Relaxed point defects in Cu2CdGeSeS3 (Cm)

Each is one defect in a periodic cell, named by the atoms that it adds and removes. Nearby atoms may have rearranged, and its site needn't be the most stable one. Unless it was free, the lattice is the bulk crystal's, which may come from another functional.

One S vacancy (Cd6Cu12Ge6S17Se6, charge -2), relaxed in r2SCAN:
47
Lattice="3.8936 -7.8618 -5.3063 3.9785 -7.8618 5.3197 -7.8722 -7.8618 -0.0134" pbc="T T T"
S 1.904 -9.63 -4.112
Cd -2.093 -14.773 -3.905
Ge -2.048 -12.079 -2.766
Ge 1.811 -15.727 -2.658
Cd -5.822 -11.774 -2.686
Cd 1.945 -11.763 -2.653
Ge 1.975 -7.859 -2.674
Se -3.927 -15.698 -1.442
S -0.031 -15.708 -1.438
S 4.091 -11.805 -1.299
Se -4.078 -7.939 -1.333
S 0.166 -7.841 -1.299
Se -0.143 -19.726 -1.2
Se 3.74 -15.74 -1.242
S -3.805 -11.744 -1.211
Se -0.18 -11.725 -1.166
Se -0.172 -3.936 -1.221
Cu -0.168 -21.891 -0.169
Cu -3.758 -5.918 -0.158
Cu 3.946 -9.859 -0.061
Cu 0.012 -17.524 -0.04
Cu 0.059 -13.906 -0.049
Cu -3.933 -13.719 -0.049
Cu 3.969 -13.658 0.02
Cu 3.919 -17.848 0.088
Cu -4.022 -9.939 0.143
Cu -0.008 -9.665 0.067
Cu -0.006 -6.011 0.076
Cu 0.068 -1.905 0.135
S -1.985 -17.532 1.146
S -1.961 -13.961 1.143
S 1.922 -17.963 1.17
S 5.899 -13.932 1.225
S 1.969 -13.62 1.202
S 1.984 -10.047 1.161
S -2 -9.619 1.206
S -1.997 -6.064 1.23
S 1.97 -5.724 1.168
S -5.916 -9.809 1.372
Cd 2.093 -15.851 2.495
Ge -1.999 -15.748 2.528
Cd -1.928 -11.814 2.541
Cd 1.965 -7.874 2.488
Ge 1.954 -11.826 2.588
Ge -5.9 -11.741 2.551
S -3.8 -15.876 3.893
S 0.161 -11.833 4.024

One S vacancy (Cd6Cu12Ge6S17Se6, charge -1, atomic moments summing to 0.6 μB), relaxed in r2SCAN:
47
Lattice="3.8936 -7.8618 -5.3063 3.9785 -7.8618 5.3197 -7.8722 -7.8618 -0.0134" pbc="T T T"
S 1.906 -9.626 -4.119
Cd -2.101 -14.823 -3.642
Ge -2.037 -12.051 -2.81
Ge 1.817 -15.724 -2.668
Cd 1.945 -11.756 -2.665
Ge 1.951 -7.857 -2.69
Se -3.933 -15.694 -1.457
S -0.05 -15.706 -1.47
S -3.777 -11.786 -1.277
S 4.092 -11.804 -1.309
Se -4.121 -7.924 -1.258
S 0.162 -7.86 -1.302
Se -0.15 -19.697 -1.21
Se 3.726 -15.747 -1.23
Se -0.205 -11.741 -1.208
Se -0.166 -3.934 -1.235
Cu -0.256 -21.878 -0.179
Cu -3.664 -5.893 -0.183
Cu 0.022 -13.912 -0.063
Cu -3.938 -13.716 -0.052
Cu 3.958 -9.864 -0.072
Cu 0 -17.507 -0.05
Cu 3.939 -13.654 0.011
Cu 0.018 -6.01 0.04
Cu 3.908 -17.832 0.087
Cu -3.949 -10 0.106
Cu 0.018 -9.685 0.07
Cu 0.069 -1.923 0.14
S -1.972 -13.952 1.149
S 1.904 -17.954 1.164
S -1.99 -17.503 1.151
S 5.864 -13.916 1.235
S 1.941 -13.619 1.189
S 2.001 -10.038 1.163
S -1.975 -9.618 1.204
S -1.95 -6.061 1.234
S 1.976 -5.724 1.178
S -5.873 -9.908 1.304
Cd 2.053 -15.83 2.537
Ge -2.001 -15.728 2.543
Cd -1.915 -11.807 2.54
Cd 1.969 -7.878 2.533
Cd -1.856 -19.609 2.618
Ge 1.966 -11.826 2.578
Ge 1.968 -3.907 2.573
S -3.777 -15.858 3.954
S 0.177 -11.807 4.01

One Se vacancy (Cd6Cu12Ge6S18Se5, charge -2), relaxed in r2SCAN:
47
Lattice="3.8936 -7.8618 -5.3063 3.9785 -7.8618 5.3197 -7.8722 -7.8618 -0.0134" pbc="T T T"
S 1.852 -9.647 -4.277
S -2.046 -13.7 -4.024
Cd 1.956 -11.735 -2.878
Ge -2.039 -11.837 -2.812
Ge 2.206 -7.879 -2.747
Cd -2.986 -15.688 -1.596
S -0.017 -15.732 -1.496
S 4.076 -11.704 -1.413
S 0.217 -7.87 -1.399
Se -0.182 -19.663 -1.3
Se 3.745 -15.705 -1.339
S -3.797 -11.847 -1.34
Se -0.184 -11.78 -1.306
Se -4.035 -7.863 -1.28
Se -0.153 -3.923 -1.308
Cu 3.888 -17.812 -0.093
Cu 0.029 -17.521 -0.101
Cu 0.023 -13.94 -0.104
Cu 3.924 -13.589 -0.111
Cu 0.058 -21.733 0.036
Cu -3.803 -13.672 0.041
Cu -4.014 -9.97 0.007
Cu 4.074 -9.932 0.045
Cu 0.036 -9.691 -0.046
Cu 0.032 -6.046 -0.049
Cu 0.047 -1.87 0.045
Cu -4.011 -5.812 0.066
S 5.854 -13.947 1.045
S 1.939 -17.882 1.117
S 1.954 -13.574 1.079
S 2.031 -9.977 1.076
S -1.981 -9.642 1.111
S -1.963 -6.069 1.119
S 2.015 -5.736 1.08
S -1.898 -17.518 1.208
S -1.891 -13.933 1.212
S -5.922 -9.88 1.259
Cd -1.889 -19.76 2.47
Cd 2.133 -15.724 2.512
Ge 1.974 -11.797 2.503
Ge -5.903 -11.744 2.457
Cd -1.896 -11.74 2.543
Ge -2.074 -7.855 2.537
Cd 2.063 -7.856 2.53
Ge -1.938 -15.725 2.599
S 0.209 -11.845 3.944
S -3.72 -15.734 3.979

One Se vacancy (Cd6Cu12Ge6S18Se5, charge -1, atomic moments summing to 0.6 μB), relaxed in r2SCAN:
47
Lattice="3.8936 -7.8618 -5.3063 3.9785 -7.8618 5.3197 -7.8722 -7.8618 -0.0134" pbc="T T T"
S 1.892 -9.617 -4.215
S -2.04 -13.678 -4.038
Cd 1.937 -11.747 -2.868
Ge -2.049 -11.813 -2.788
Ge 2.258 -7.869 -2.687
Cd -2.737 -15.673 -2.119
S -0.002 -15.719 -1.474
S -3.841 -11.785 -1.37
S 4.064 -11.784 -1.404
S 0.282 -7.857 -1.355
Se -0.167 -19.663 -1.29
Se 3.731 -15.723 -1.325
Se -0.196 -11.787 -1.282
Se -4.066 -7.857 -1.307
Se -0.158 -3.925 -1.294
Cu 0.043 -17.529 -0.103
Cu 0.071 -13.932 -0.072
Cu 3.937 -13.642 -0.054
Cu 0.058 -21.741 0.03
Cu 3.915 -17.802 -0.037
Cu -4.011 -9.927 0.03
Cu 0.015 -9.689 -0.044
Cu 0.016 -6.033 -0.029
Cu -3.998 -5.801 0.029
Cu 0.047 -1.865 0.043
Cu -3.826 -13.498 0.082
Cu 4.008 -10.144 0.126
S 1.936 -17.878 1.133
S -1.948 -17.489 1.114
S -1.922 -13.965 1.131
S 5.887 -13.978 1.093
S 1.969 -13.591 1.137
S 1.976 -10.005 1.123
S -1.987 -9.64 1.109
S -1.983 -6.075 1.114
S 1.995 -5.71 1.105
S -5.93 -9.877 1.279
Cd 5.938 -11.854 2.438
Ge -5.9 -11.752 2.5
Cd -1.907 -11.778 2.495
Ge 1.955 -11.812 2.547
Ge -2.066 -7.858 2.528
Cd 2.037 -7.853 2.535
Ge -1.971 -15.731 2.565
Cd 2.171 -15.74 2.565
S -3.736 -15.735 3.968
S 0.174 -11.815 3.951

One Cd vacancy (Cd5Cu12Ge6S18Se6, charge -2), relaxed in r2SCAN:
47
Lattice="3.8936 -7.8618 -5.3063 3.9785 -7.8618 5.3197 -7.8722 -7.8618 -0.0134" pbc="T T T"
S -2.028 -13.651 -4.054
S 1.89 -9.626 -4.14
Ge -2.047 -11.838 -2.815
Cd 1.977 -11.794 -2.768
Ge 1.802 -15.719 -2.701
Ge 1.974 -7.858 -2.688
Se -3.931 -15.729 -1.47
S -0.011 -15.725 -1.457
S 0.127 -7.86 -1.354
Se -0.2 -19.675 -1.26
Se 3.751 -15.717 -1.293
S -3.786 -11.775 -1.338
Se -0.202 -11.774 -1.281
S 4.089 -11.81 -1.348
Se -4.123 -7.848 -1.267
Se -0.185 -3.902 -1.272
Cu 0.007 -17.519 -0.072
Cu -0.005 -13.937 -0.065
Cu -3.947 -13.742 -0.11
Cu 3.958 -9.861 -0.093
Cu 3.933 -17.803 -0.004
Cu 3.949 -13.657 0.007
Cu 0.013 -9.71 0.001
Cu 0.015 -6.009 -0.009
Cu 0.057 -21.746 0.058
Cu -3.97 -9.955 0.054
Cu -3.987 -5.777 0.067
Cu 0.043 -1.86 0.083
S 1.936 -17.859 1.141
S -1.985 -17.498 1.144
S -1.998 -13.949 1.132
S 1.927 -13.561 1.132
S 1.99 -10.007 1.131
S 1.969 -5.729 1.142
S 5.891 -13.951 1.183
S -5.906 -9.933 1.242
S -1.976 -9.63 1.167
S -1.975 -6.089 1.151
Cd -1.894 -19.654 2.54
Cd 2.005 -15.721 2.526
Cd -1.942 -11.797 2.535
Cd 2.042 -7.862 2.536
Ge 1.955 -3.886 2.503
Ge -1.993 -15.72 2.554
Ge 1.935 -11.786 2.553
S -3.748 -15.738 3.986
S 0.168 -11.813 3.976

One Ge vacancy (Cd6Cu12Ge5S18Se6, charge -4), loosely relaxed in r2SCAN:
47
Lattice="3.8936 -7.8618 -5.3063 3.9785 -7.8618 5.3197 -7.8722 -7.8618 -0.0134" pbc="T T T"
S -2.007 -13.607 -4.178
S 1.932 -9.677 -4.112
Cd 1.984 -11.994 -2.904
Ge -1.999 -11.826 -2.764
Ge 1.91 -7.877 -2.756
Cd -1.698 -15.725 -2.649
S -3.802 -11.829 -1.377
Se -0.18 -19.642 -1.261
Se 3.561 -15.743 -1.346
Se -0.144 -11.798 -1.295
S 4.063 -11.799 -1.329
Se -4.122 -7.868 -1.276
Se 3.806 -7.857 -1.314
S 0.149 -7.85 -1.344
Se -0.161 -3.902 -1.311
S 0.232 -15.719 -1.236
Cu 3.988 -17.685 -0.058
Cu 3.93 -13.774 -0.094
Cu 0.017 -21.733 -0.004
Cu 0.006 -17.53 0.026
Cu -0.037 -13.905 0.019
Cu -3.944 -13.671 -0.003
Cu -3.869 -9.996 0.032
Cu 3.919 -9.941 -0.001
Cu -0.061 -9.72 0.018
Cu -0.045 -6.005 0.033
Cu -3.852 -5.754 0.01
Cu 0.017 -1.852 0.007
S 1.977 -17.91 1.149
S 1.947 -13.542 1.145
S 1.941 -9.976 1.143
S -1.994 -9.561 1.135
S -1.977 -6.157 1.125
S -2.021 -17.512 1.179
S 5.885 -13.956 1.154
S -2.02 -13.887 1.224
S -5.902 -10.006 1.151
S 1.942 -5.719 1.163
Cd -1.913 -11.575 2.432
Cd -1.904 -19.678 2.514
Cd 2.022 -15.726 2.508
Ge -1.999 -15.706 2.561
Ge 1.922 -11.764 2.551
Ge 1.942 -3.934 2.569
Cd 1.835 -7.865 2.721
S -3.778 -15.729 3.96
S 0.162 -11.766 3.96

One Ge vacancy (Cd6Cu12Ge5S18Se6, charge -3, atomic moments summing to 0.8 μB), loosely relaxed in r2SCAN:
47
Lattice="3.8936 -7.8618 -5.3063 3.9785 -7.8618 5.3197 -7.8722 -7.8618 -0.0134" pbc="T T T"
S -2 -13.603 -4.182
S 1.935 -9.678 -4.117
Cd 1.99 -11.972 -2.877
Ge -1.999 -11.83 -2.759
Ge 1.933 -7.878 -2.764
Cd -1.701 -15.73 -2.694
Se 3.53 -15.724 -1.359
S -3.798 -11.84 -1.371
Se -0.168 -19.641 -1.265
Se -0.147 -11.796 -1.285
S 4.071 -11.814 -1.314
Se -4.122 -7.872 -1.275
S 0.177 -7.865 -1.339
Se 3.825 -7.864 -1.319
Se -0.156 -3.905 -1.303
S 0.219 -15.723 -1.231
Cu 3.994 -17.643 -0.062
Cu 3.906 -13.785 -0.066
Cu 0.022 -21.73 -0.005
Cu -0.002 -17.53 0.036
Cu -0.074 -13.918 0.006
Cu -3.972 -13.687 0.004
Cu -3.862 -10.004 0.029
Cu 3.914 -9.939 -0.002
Cu -0.061 -9.722 0.029
Cu -0.03 -5.988 0.001
Cu -3.843 -5.724 -0.015
Cu 0.018 -1.846 0.004
S 5.884 -13.967 1.141
S -5.9 -10.019 1.145
S -1.998 -9.543 1.139
S -1.973 -6.123 1.09
S 1.984 -17.907 1.159
S -2.015 -17.513 1.166
S -2.031 -13.897 1.213
S 1.925 -13.554 1.163
S 1.946 -9.981 1.16
S 1.935 -5.736 1.19
Cd -1.911 -11.576 2.413
Cd -1.892 -19.694 2.503
Cd 2.038 -15.733 2.537
Ge -1.997 -15.71 2.564
Ge 1.921 -11.771 2.555
Ge 1.944 -3.934 2.576
Cd 1.823 -7.881 2.742
S -3.781 -15.728 3.954
S 0.158 -11.732 3.963

One interstitial S atom (Cd6Cu12Ge6S19Se6, charge -2), loosely relaxed in r2SCAN:
49
Lattice="3.8936 -7.8618 -5.3063 3.9785 -7.8618 5.3197 -7.8722 -7.8618 -0.0134" pbc="T T T"
S -2.196 -13.572 -4.143
S 1.895 -9.583 -4.145
Cd -1.884 -15.829 -2.891
Ge -2.02 -11.764 -2.815
Ge 1.942 -7.822 -2.752
Cd -1.972 -7.875 -2.627
Cd 2.121 -11.473 -2.405
S -3.769 -11.758 -1.426
Se -0.125 -3.858 -1.374
Se -0.346 -19.641 -1.331
S 0.116 -15.805 -1.339
Se 3.694 -15.657 -1.307
Se -0.185 -11.843 -1.295
Se 3.854 -7.85 -1.333
S 0.198 -7.828 -1.297
Se -4.19 -7.882 -1.207
S 4.167 -11.562 -0.854
Cu -3.445 -13.624 -0.211
Cu 0.659 -5.906 -0.196
Cu -0.081 -21.675 -0.105
Cu -0.033 -17.655 -0.002
Cu 3.925 -17.679 -0.013
Cu 0.156 -13.957 -0.042
Cu 3.889 -13.606 0.047
Cu -3.932 -10.015 0.04
Cu -0.09 -9.74 -0.049
Cu -4.212 -5.709 -0.021
Cu -0.016 -1.825 -0.018
Cu 3.785 -9.667 0.267
S -2.363 -6.604 0.849
S 2.57 -5.771 1.02
S 1.942 -17.818 1.147
S 5.86 -13.95 1.144
S -5.96 -10.102 1.099
S -2.006 -17.429 1.154
S -1.747 -13.953 1.208
S 1.788 -9.968 1.241
S -1.999 -9.911 1.228
S 1.955 -13.607 1.255
S -0.283 -5.159 1.724
Cd -1.889 -19.633 2.416
Ge -2.08 -8.007 2.469
Cd 1.959 -7.713 2.478
Ge 1.58 -4.12 2.47
Ge -1.994 -15.733 2.587
Ge 1.928 -11.78 2.596
Cd -1.989 -11.945 2.736
S -3.803 -15.706 3.95
S 0.195 -11.747 4.064

One interstitial S atom (Cd6Cu12Ge6S19Se6, charge -1, atomic moments summing to 0.8 μB), loosely relaxed in r2SCAN:
49
Lattice="3.8936 -7.8618 -5.3063 3.9785 -7.8618 5.3197 -7.8722 -7.8618 -0.0134" pbc="T T T"
S -2.117 -13.578 -4.183
S 1.892 -9.553 -4.161
Cd -1.884 -15.818 -2.91
Ge -2.036 -11.773 -2.834
Ge 1.968 -7.789 -2.784
Cd 2.072 -11.256 -2.272
Se -0.324 -19.689 -1.354
S 0.153 -15.792 -1.407
S -3.772 -11.765 -1.416
S 0.205 -7.896 -1.356
Se 3.861 -7.842 -1.351
Se 3.713 -15.637 -1.288
Se -0.222 -11.892 -1.295
Se -4.157 -7.887 -1.251
Se -0.19 -3.933 -1.316
S 4.197 -11.513 -0.842
Cu -3.6 -13.638 -0.162
Cu -0.041 -21.715 -0.089
Cu -0.019 -17.653 -0.075
Cu -0.031 -9.792 -0.077
Cu -4.1 -5.751 -0.053
Cu 3.931 -17.689 -0.035
Cu 0.123 -13.999 -0.024
Cu -3.906 -9.99 0.022
Cu -0.014 -1.874 -0.01
Cu 3.925 -13.556 0.062
Cu 0.189 -6.088 0.06
Cu 3.837 -9.621 0.299
S -2.17 -6.58 0.748
S 2.372 -5.818 0.989
S 1.942 -17.843 1.108
S 5.89 -13.901 1.148
S -5.935 -10.104 1.087
S -1.954 -17.441 1.169
S -1.82 -13.964 1.172
S 1.954 -13.59 1.218
S 1.827 -9.962 1.243
S -1.962 -9.882 1.19
S -0.325 -5.012 1.923
Ge -2 -7.994 2.441
Cd -1.93 -19.611 2.496
Cd 1.999 -7.754 2.541
Ge 1.638 -4.069 2.486
Ge -1.987 -15.724 2.579
Cd 2.014 -15.744 2.606
Ge 1.907 -11.783 2.584
Cd -1.973 -11.928 2.677
S -3.769 -15.747 3.966
S 0.179 -11.751 4.04

One interstitial Se atom (Cd6Cu12Ge6S18Se7, charge -2), loosely relaxed in r2SCAN:
49
Lattice="3.8936 -7.8618 -5.3063 3.9785 -7.8618 5.3197 -7.8722 -7.8618 -0.0134" pbc="T T T"
S -1.946 -13.551 -4.516
S 1.938 -9.675 -4.209
Ge -2.992 -11.746 -3.481
Cd 2.246 -11.879 -2.926
Ge 1.917 -7.925 -2.757
Cd -1.902 -8.072 -2.723
Cd -2.018 -15.086 -2.563
Ge 5.817 -11.712 -2.636
Se -0.098 -19.696 -1.357
S 0.149 -15.666 -1.399
Se 3.723 -15.707 -1.281
Se -2.23 -12.074 -1.254
Se 0.33 -11.741 -1.297
Se -4.08 -8.044 -1.282
S 0.184 -7.894 -1.304
Se -0.072 -3.925 -1.314
S 4.106 -11.794 -1.195
Se 3.699 -7.807 -1.186
S -4.518 -11.906 -0.629
Cu 0.034 -17.555 -0.151
Cu 0.455 -13.813 -0.176
Cu -3.833 -5.886 -0.236
Cu 0.011 -21.868 -0.141
Cu 4.052 -17.836 -0.133
Cu 0.014 -5.99 -0.06
Cu 3.956 -9.902 0.009
Cu 0.073 -9.762 0.04
Cu 3.979 -13.673 0.051
Cu 0.092 -1.957 0.103
Cu -4.188 -9.895 0.342
Cu -4.19 -13.903 0.49
S 2.058 -17.781 0.926
S -1.98 -6.143 1.033
S -1.943 -17.517 1.07
S 5.952 -14.057 1.105
S -2.009 -9.646 1.089
S -2.006 -14.064 1.156
S 2.026 -10.005 1.227
S 2.086 -13.685 1.325
S 1.667 -5.764 1.48
S -6.075 -9.762 1.56
Cd -1.848 -11.848 2.374
Cd -1.713 -19.708 2.452
Ge -1.936 -15.82 2.539
Ge -1.985 -7.877 2.488
Ge 2.038 -11.815 2.573
Cd 2.071 -7.953 2.695
S 0.221 -11.826 3.885
S -3.675 -15.902 3.963

One interstitial Se atom (Cd6Cu12Ge6S18Se7, charge -1, atomic moments summing to 0.8 μB), loosely relaxed in r2SCAN:
49
Lattice="3.8936 -7.8618 -5.3063 3.9785 -7.8618 5.3197 -7.8722 -7.8618 -0.0134" pbc="T T T"
S -1.924 -13.62 -4.448
S 1.937 -9.669 -4.211
Ge -2.999 -11.812 -3.481
Cd 2.16 -11.829 -2.901
Cd -1.888 -8.079 -2.786
Ge 1.926 -7.909 -2.775
Cd -2.005 -15.384 -2.704
Ge 5.816 -11.775 -2.663
S 0.134 -15.642 -1.385
Se -0.12 -19.696 -1.341
Se -4.047 -8 -1.301
S 0.183 -7.929 -1.339
Se -0.075 -3.991 -1.322
Se 3.723 -15.692 -1.236
Se -2.216 -11.937 -1.204
Se 0.304 -11.789 -1.169
S 4.096 -11.791 -1.238
Se 3.724 -7.812 -1.216
S -4.512 -11.78 -0.65
Cu 0.038 -17.539 -0.155
Cu -3.814 -5.866 -0.197
Cu 0.027 -21.861 -0.117
Cu 4.047 -17.845 -0.119
Cu 3.964 -13.638 0.049
Cu 3.967 -9.909 0.005
Cu 0.012 -6.065 -0.047
Cu 0.051 -1.985 0.023
Cu 0.135 -13.859 0.056
Cu 0.111 -9.737 0.062
Cu -4.098 -13.794 0.305
Cu -4.108 -9.795 0.34
S 2.044 -17.841 0.919
S -1.931 -17.496 1.064
S 5.938 -14.044 1.096
S -1.96 -9.595 1.148
S -1.96 -6.109 1.075
S -1.948 -14.027 1.17
S 2.048 -13.681 1.281
S 2.057 -10.002 1.253
S 1.762 -5.798 1.386
S -6.082 -9.861 1.452
Cd -1.751 -19.69 2.425
Cd -1.847 -11.805 2.437
Ge -1.926 -15.813 2.547
Ge -1.977 -7.826 2.545
Ge 2.037 -11.839 2.568
Cd 2.04 -7.942 2.712
S 0.236 -11.831 3.901
S -3.673 -15.887 3.954

One interstitial Cu atom (Cd6Cu13Ge6S18Se6, charge +1), relaxed in r2SCAN:
49
Lattice="3.8936 -7.8618 -5.3063 3.9785 -7.8618 5.3197 -7.8722 -7.8618 -0.0134" pbc="T T T"
S -2.036 -13.539 -4.18
S 1.915 -9.569 -4.208
Cd -1.972 -15.684 -2.801
Ge -2.061 -11.777 -2.761
Cd 1.862 -11.648 -2.803
Ge 1.887 -7.812 -2.767
Cu 3.759 -13.644 -2.724
S -3.822 -11.79 -1.353
S 4.097 -11.721 -1.382
Se -0.141 -19.629 -1.263
Se 3.75 -15.76 -1.318
S 0.098 -15.732 -1.336
Se -0.216 -11.787 -1.262
S 0.14 -7.857 -1.331
Se -4.1 -7.824 -1.294
Se 3.744 -7.84 -1.294
Se -0.181 -3.914 -1.262
Cu -3.882 -13.658 -0.056
Cu 3.947 -13.629 -0.085
Cu -3.925 -9.919 -0.063
Cu -3.976 -5.736 -0.054
Cu 0.001 -21.723 -0.009
Cu 0.015 -17.571 0.002
Cu 0.017 -13.882 -0.007
Cu -0.01 -9.715 -0.013
Cu 0.024 -6 0
Cu 0.028 -1.838 -0.016
Cu 3.944 -17.88 0.061
Cu 3.938 -9.861 0.051
S -1.974 -17.49 1.147
S -1.97 -13.95 1.13
S 5.881 -13.915 1.128
S 1.968 -13.563 1.116
S -5.889 -9.963 1.104
S 1.949 -10.038 1.121
S -2.003 -9.673 1.115
S 1.958 -17.856 1.161
S -2.012 -6.112 1.153
S 1.974 -5.682 1.189
Cd -1.925 -19.647 2.522
Cd 2.037 -15.696 2.528
Cd -1.902 -11.814 2.509
Ge 1.962 -11.804 2.546
Ge -5.84 -11.695 2.533
Ge -2.069 -7.94 2.541
Cd 2.109 -7.935 2.515
Ge -1.981 -15.71 2.551
S 0.184 -11.775 3.937
S -3.735 -15.709 3.972

One interstitial Cd atom (Cd7Cu12Ge6S18Se6, charge +2), loosely relaxed in r2SCAN:
49
Lattice="3.8936 -7.8618 -5.3063 3.9785 -7.8618 5.3197 -7.8722 -7.8618 -0.0134" pbc="T T T"
S -2.056 -13.588 -4.196
S 1.861 -9.585 -4.172
Ge 1.931 -7.683 -2.857
Cd -1.907 -15.716 -2.824
Ge -2.051 -11.811 -2.796
Cd 1.764 -10.516 -1.716
S 0.141 -15.789 -1.364
S -3.815 -11.833 -1.386
S 4.13 -11.837 -1.443
S 0.157 -7.935 -1.444
Se -0.138 -3.997 -1.371
Se -0.087 -19.689 -1.27
Se 3.749 -15.749 -1.306
Se -4.15 -7.891 -1.328
Se 3.756 -7.833 -1.339
Se -0.279 -11.967 -1.227
Cu 0.013 -21.797 -0.058
Cu 3.891 -13.663 -0.089
Cu -3.934 -9.97 -0.094
Cu 3.899 -9.94 -0.089
Cu 0.052 -6.145 -0.085
Cu -4.02 -5.812 -0.08
Cu 3.908 -17.817 -0.021
Cu 0.004 -17.618 -0.013
Cu -3.894 -13.664 -0.037
Cu -0.074 -9.753 0.023
Cu 0.003 -1.964 0.006
Cu 0.024 -14.046 0.066
S 5.863 -13.849 1.029
S -2.06 -6.27 0.989
S 1.948 -17.896 1.137
S -2.026 -17.508 1.058
S -1.991 -14.006 1.143
S 1.96 -13.582 1.115
S -5.881 -10.028 1.111
S -2.036 -9.705 1.135
S 1.981 -5.719 1.113
S 1.943 -10.015 1.168
Cd -0.832 -4.177 1.477
Cd -1.83 -19.603 2.442
Ge -2.024 -15.78 2.529
Cd 1.974 -15.743 2.494
Cd -1.842 -11.854 2.481
Ge -5.746 -11.789 2.515
Ge 1.918 -11.839 2.537
Ge -2.002 -7.927 2.531
Cd 2.029 -7.834 2.544
S -3.772 -15.811 3.967
S 0.203 -11.804 3.98

One interstitial Cd atom (Cd7Cu12Ge6S18Se6, charge +1, atomic moments summing to 0.7 μB), loosely relaxed in r2SCAN:
49
Lattice="3.8936 -7.8618 -5.3063 3.9785 -7.8618 5.3197 -7.8722 -7.8618 -0.0134" pbc="T T T"
S -2.051 -13.61 -4.183
S 1.894 -9.62 -4.236
Cd 2.828 -12.016 -3.771
Ge 1.791 -7.513 -2.959
Cd -1.954 -15.75 -2.796
Ge -2.004 -11.827 -2.786
Cd 1.755 -10.191 -1.706
S 4.072 -11.809 -1.492
S 0.131 -15.765 -1.359
S -3.771 -11.85 -1.375
Se 3.708 -7.842 -1.374
Se -0.087 -4.059 -1.359
Se -0.081 -19.622 -1.323
Se 3.742 -15.756 -1.288
Se -0.144 -11.965 -1.318
Se -4.152 -7.922 -1.343
S 0.067 -8.017 -1.248
Cu 0.084 -21.745 -0.158
Cu -3.913 -13.704 -0.054
Cu 3.895 -13.63 -0.111
Cu -3.941 -9.992 -0.087
Cu 3.9 -9.93 -0.069
Cu -4.043 -5.85 -0.088
Cu 3.925 -17.845 -0.021
Cu 0.028 -17.587 -0.007
Cu 0.037 -6.144 0.01
Cu 0.024 -1.993 -0.029
Cu 0.036 -14.002 0.057
Cu -0.108 -9.888 0.138
S 5.936 -13.631 0.842
S -2.009 -17.487 1.049
S -2.091 -6.325 0.994
S 1.965 -17.911 1.138
S -1.987 -13.994 1.121
S 1.982 -13.639 1.129
S -5.889 -10.038 1.1
S 1.986 -5.735 1.132
S 1.96 -10.066 1.216
S -2.079 -9.752 1.182
Cd -1.789 -19.575 2.436
Ge -2.015 -15.766 2.505
Cd -1.812 -11.892 2.498
Ge -5.793 -11.793 2.512
Ge -2.009 -7.957 2.55
Cd 2.034 -15.788 2.561
Ge 1.973 -11.902 2.559
Cd 2.029 -7.857 2.559
S -3.747 -15.81 3.954
S 0.233 -11.847 3.978

One interstitial Ge atom (Cd6Cu12Ge7S18Se6, charge +2), relaxed in r2SCAN:
49
Lattice="3.8936 -7.8618 -5.3063 3.9785 -7.8618 5.3197 -7.8722 -7.8618 -0.0134" pbc="T T T"
S 1.91 -9.442 -4.278
S -2.014 -13.569 -4.167
Cd 1.983 -11.571 -3.071
Cd -1.992 -15.702 -2.789
Ge -2.097 -11.811 -2.777
Ge 1.911 -7.784 -2.73
Cd -1.958 -8.026 -2.619
S 0.143 -15.784 -1.363
S 4.076 -11.726 -1.374
Se -0.168 -19.637 -1.263
Se 3.737 -15.771 -1.297
S -3.808 -11.818 -1.324
Se -0.182 -11.733 -1.339
S 0.17 -7.849 -1.307
Se 3.751 -7.849 -1.254
Ge 1.982 -13.59 -1.156
Se -4.156 -7.828 -1.245
Se -0.185 -3.883 -1.205
Cu -3.968 -9.953 -0.062
Cu 0.033 -21.706 -0.009
Cu -0.031 -17.588 0.004
Cu -3.973 -13.656 -0.004
Cu 3.922 -9.926 0.013
Cu 0.032 -9.718 0.003
Cu -0.003 -5.993 -0.005
Cu -3.921 -5.741 0.002
Cu 0.074 -1.796 0
Cu 3.899 -17.812 0.058
Cu -0.065 -13.902 0.085
Cu 4.059 -13.575 0.094
S -2.005 -17.472 1.143
S -2.001 -9.719 1.051
S -1.979 -6.115 1.099
S 1.918 -17.884 1.16
S -2.027 -13.935 1.154
S 5.962 -13.846 1.215
S -5.893 -9.99 1.152
S 1.955 -10.001 1.168
S 1.929 -5.682 1.157
S 1.961 -13.623 1.378
Ge -2.002 -7.981 2.431
Ge -5.88 -11.772 2.534
Cd -1.914 -11.806 2.546
Cd 2.074 -7.815 2.518
Cd -1.926 -19.561 2.584
Ge -1.999 -15.713 2.56
Ge 1.95 -11.692 2.653
S -3.749 -15.683 3.97
S 0.162 -11.758 4.002

One interstitial Ge atom (Cd6Cu12Ge7S18Se6, charge +1, atomic moments summing to 0.7 μB), relaxed in r2SCAN:
49
Lattice="3.8936 -7.8618 -5.3063 3.9785 -7.8618 5.3197 -7.8722 -7.8618 -0.0134" pbc="T T T"
S 1.926 -9.42 -4.266
S -2.017 -13.574 -4.163
Cd 1.969 -11.562 -3.081
Ge -2.085 -11.819 -2.762
Cd -1.927 -15.676 -2.719
Ge 1.912 -7.765 -2.731
Cd -1.961 -7.974 -2.627
S -3.839 -11.857 -1.369
Se -0.152 -11.772 -1.373
S 4.062 -11.728 -1.385
Se 3.731 -15.765 -1.28
Ge 1.976 -13.741 -1.269
Se 3.754 -7.86 -1.262
S 0.175 -7.825 -1.297
Se -0.179 -19.609 -1.238
S 0.091 -15.736 -1.198
Se -4.15 -7.832 -1.234
Se -0.18 -3.841 -1.217
Cu -3.973 -9.98 -0.098
Cu 0.088 -9.738 -0.068
Cu 0.035 -21.702 -0.011
Cu -3.964 -13.673 -0.004
Cu 3.911 -9.938 0.01
Cu 0.027 -5.954 -0.011
Cu -3.915 -5.726 0.003
Cu 0.094 -1.774 0.016
Cu 3.903 -17.794 0.086
Cu -0.03 -17.586 0.089
Cu -0.047 -13.85 0.143
Cu 4.037 -13.585 0.081
S -1.949 -9.949 0.892
S -1.954 -6.013 1.068
S 1.929 -17.878 1.196
S -2.034 -17.473 1.167
S -2.042 -13.944 1.181
S 5.955 -13.842 1.203
S -5.87 -9.957 1.166
S 1.96 -9.977 1.181
S 1.95 -5.658 1.17
S 1.975 -13.585 1.377
Ge -2.084 -8.119 2.3
Ge -5.889 -11.744 2.548
Cd 2.034 -7.792 2.549
Cd -1.952 -19.573 2.562
Ge -2.002 -15.717 2.578
Cd -1.931 -11.826 2.566
Ge 1.94 -11.68 2.653
S -3.76 -15.676 3.971
S 0.152 -11.731 4.004
